Relaxed structures: I4/mmm In(110) on Cmcm TiSi2(021)

10 cells of In(110) on 4 of TiSi2(021), with [3-3-1] along [100]; the film is strained by +2.4% and −4.8% in the plane and +2.9% along its normal. The learned potential PET-MAD placed the film on the substrate, for up to three pairs of terminations. DFT then relaxed up to 6 Å on each side of the interface, with the rest of the substrate held and the rest of the film rigid, and the same atoms of each slab alone.

The interface (In50Si64Ti32), relaxed in r2SCAN+rVV10:
146
Lattice="-7.0448 0 0 0 -15.2666 0 0 0 38.4" pbc="T T F"
Si -3.524 -12.614 7.652
Si -0.002 -12.614 7.652
Si -5.285 -4.981 7.652
Si -1.763 -4.981 7.652
Si -3.523 -9.113 8.01
Si 0 -9.113 8.01
Si -5.284 -1.479 8.01
Si -1.761 -1.479 8.01
Ti -5.285 -14.226 8.704
Ti -1.762 -14.226 8.704
Ti -3.524 -6.593 8.704
Ti -0.001 -6.593 8.704
Ti -5.285 -10.986 8.929
Ti -1.762 -10.986 8.929
Ti -3.524 -3.353 8.929
Ti -0.001 -3.353 8.929
Si -5.283 -8.399 9.529
Si -1.76 -8.399 9.529
Si -7.044 -0.765 9.529
Si -3.522 -0.765 9.529
Si -3.523 -12.823 9.959
Si -0.001 -12.823 9.959
Si -5.285 -5.19 9.959
Si -1.762 -5.19 9.959
Si -3.524 -10.589 10.756
Si -0.002 -10.589 10.756
Si -5.286 -2.956 10.756
Si -1.763 -2.956 10.756
Si -5.282 -15.158 11.157
Si -1.759 -15.158 11.157
Si -7.043 -7.524 11.157
Si -3.52 -7.524 11.157
Ti -5.285 -12.6 11.828
Ti -1.762 -12.6 11.828
Ti -3.523 -4.967 11.828
Ti -0.001 -4.967 11.828
Ti -5.284 -9.293 12.094
Ti -1.761 -9.293 12.094
Ti -3.523 -1.66 12.094
Ti 0 -1.66 12.094
Si -3.522 -14.364 12.713
Si 0 -14.364 12.713
Si -5.284 -6.731 12.713
Si -1.761 -6.731 12.713
Si -3.522 -11.241 13.079
Si 0 -11.241 13.079
Si -5.284 -3.608 13.079
Si -1.761 -3.608 13.079
Si -3.522 -9.016 13.919
Si 0 -9.016 13.919
Si -5.284 -1.382 13.919
Si -1.761 -1.382 13.919
Si -5.282 -13.521 14.3
Si -1.761 -13.518 14.299
Si -7.043 -5.888 14.303
Si -3.525 -5.885 14.305
Ti -5.283 -10.936 14.925
Ti -1.758 -10.931 14.93
Ti -7.037 -3.305 14.928
Ti -3.524 -3.305 14.927
Ti -5.283 -7.67 15.212
Ti -1.762 -7.66 15.218
Ti -7.039 -0.031 15.21
Ti -3.517 -0.03 15.208
Si -1.759 -5.059 15.849
Si -7.044 -12.699 15.86
Si -3.524 -12.698 15.86
Si -5.286 -5.075 15.882
Si -7.034 -9.606 16.245
Si -3.531 -9.608 16.249
Si -5.277 -1.972 16.238
Si -1.754 -1.987 16.24
Si -1.752 -15.051 17.081
Si -5.265 -15.04 17.082
Si -7.027 -7.399 17.084
Si -3.537 -7.399 17.089
Si -5.286 -11.861 17.488
Si -1.77 -11.862 17.471
Si -7.044 -4.22 17.504
Si -3.529 -4.228 17.484
Ti -1.756 -9.256 18.08
Ti -5.287 -9.245 18.107
Ti -7.029 -1.609 18.073
Ti -3.512 -1.603 18.083
Ti -1.758 -6.009 18.233
Ti -7.026 -13.671 18.257
Ti -3.497 -13.657 18.268
Ti -5.284 -6.026 18.328
Si -3.538 -11.073 18.984
Si -0.035 -11.09 18.991
Si -1.782 -3.462 18.992
Si -5.277 -3.405 18.974
Si -3.379 -7.665 19.42
Si -0.142 -7.648 19.42
Si -1.692 -0.1 19.411
Si -5.231 -0.03 19.445
In -0.911 -12.944 20.974
In -1.888 -9.701 21.007
In -3.384 -1.842 21.032
In -3.838 -12.954 21.096
In -1.744 -5.531 21.078
In -0.158 -2.534 21.066
In -5.507 -10.598 21.2
In -5.29 -7.655 21.287
In -4.91 -4.683 21.35
In -6.121 -15.101 22.053
In -1.23 -7.84 23.433
In -1.627 -0.804 23.53
In -2.775 -3.751 23.577
In -2.801 -10.942 23.659
In -6.944 -4.964 23.686
In -3.923 -14.034 23.943
In -6.952 -12.514 23.901
In -4.06 -6.655 23.949
In -5.636 -9.479 23.977
In -5.482 -2.11 23.959
In -6.134 -14.965 26.272
In -1.907 -13.439 26.272
In -4.725 -11.912 26.272
In -0.499 -10.386 26.272
In -3.316 -8.859 26.272
In -6.134 -7.332 26.272
In -1.907 -5.806 26.272
In -4.725 -4.279 26.272
In -0.499 -2.752 26.272
In -3.316 -1.226 26.272
In -4.023 -14.209 28.633
In -6.841 -12.682 28.633
In -2.614 -11.155 28.633
In -5.432 -9.629 28.633
In -1.205 -8.102 28.633
In -4.023 -6.575 28.633
In -6.841 -5.049 28.633
In -2.614 -3.522 28.633
In -5.432 -1.995 28.633
In -1.205 -0.469 28.633
In -6.137 -14.968 31.022
In -1.91 -13.441 31.022
In -4.728 -11.914 31.022
In -0.501 -10.388 31.022
In -3.319 -8.861 31.022
In -6.137 -7.334 31.022
In -1.91 -5.808 31.022
In -4.728 -4.281 31.022
In -0.501 -2.754 31.022
In -3.319 -1.228 31.022

The strained slab of I4/mmm In(110) alone (In50), relaxed in r2SCAN+rVV10:
50
Lattice="-7.0448 0 0 0 -15.2666 0 0 0 23.04" pbc="T T F"
In -6.113 -14.917 6.707
In -1.886 -13.39 6.707
In -4.704 -11.864 6.707
In -0.477 -10.337 6.707
In -3.295 -8.81 6.707
In -6.113 -7.284 6.707
In -1.886 -5.757 6.707
In -4.704 -4.231 6.707
In -0.477 -2.704 6.707
In -3.295 -1.177 6.707
In -3.998 -14.155 9.155
In -6.816 -12.628 9.155
In -2.589 -11.102 9.155
In -5.407 -9.575 9.155
In -1.18 -8.049 9.155
In -3.998 -6.522 9.155
In -6.816 -4.995 9.155
In -2.589 -3.468 9.155
In -5.407 -1.942 9.155
In -1.18 -0.415 9.155
In -6.109 -14.917 11.52
In -1.882 -13.39 11.52
In -4.7 -11.864 11.52
In -0.473 -10.337 11.52
In -3.291 -8.81 11.52
In -6.109 -7.284 11.52
In -1.882 -5.757 11.52
In -4.7 -4.23 11.52
In -0.473 -2.704 11.52
In -3.291 -1.177 11.52
In -3.998 -14.16 13.881
In -6.816 -12.633 13.881
In -2.589 -11.107 13.881
In -5.407 -9.58 13.881
In -1.18 -8.053 13.881
In -3.998 -6.527 13.881
In -6.816 -5 13.881
In -2.589 -3.473 13.881
In -5.407 -1.947 13.881
In -1.18 -0.42 13.881
In -6.112 -14.919 16.27
In -1.885 -13.392 16.27
In -4.703 -11.866 16.27
In -0.476 -10.339 16.27
In -3.294 -8.812 16.27
In -6.112 -7.286 16.27
In -1.885 -5.759 16.27
In -4.703 -4.232 16.27
In -0.476 -2.706 16.27
In -3.294 -1.179 16.27
